Relaxed point defects in CoSi (Pm-3m)

Each is one defect in a periodic cell, named by the atoms that it adds and removes. Nearby atoms may have rearranged, and its site needn't be the most stable one. Unless it was free, the lattice is the bulk crystal's, which may come from another functional.

One interstitial H atom (Co16HSi16, net moment 13.8 μB), relaxed in r2SCAN with the lattice free:
33
Lattice="-5.622 -5.5063 0 0 5.5063 -5.5063 0 -5.5063 -5.5063" pbc="T T T"
Si -4.214 -4.115 -9.623
Si -1.444 -1.38 -9.634
Co -5.617 -5.506 -8.291
Co -2.801 -2.753 -8.261
Co -0.006 -2.753 -8.261
Co -2.812 0 -8.23
Si -4.214 -6.888 -6.89
Si -4.214 -4.123 -6.89
Si -1.444 -4.126 -6.888
Si -4.214 -1.39 -6.899
Si -1.363 -1.38 -6.888
Si -1.363 1.381 -6.888
Co -5.617 -8.289 -5.508
Co -5.555 -5.506 -5.508
Co -2.874 -5.506 -5.508
Co -0.199 -5.506 -5.508
Co -5.617 -2.722 -5.508
Co -2.812 -2.722 -5.508
H -4.214 0 -5.508
Co -2.607 0 -5.508
Co -2.812 2.723 -5.508
Si -4.214 -6.888 -4.125
Si -4.214 -4.123 -4.125
Si -1.444 -4.126 -4.128
Si -4.214 -1.39 -4.117
Si -1.363 -1.38 -4.128
Si -1.363 1.381 -4.128
Co -2.801 -2.753 -2.755
Co -0.006 -2.753 -2.755
Co -2.812 0 -2.785
Co -5.617 -5.506 -2.724
Si -4.214 -4.115 -1.392
Si -1.444 -1.38 -1.382
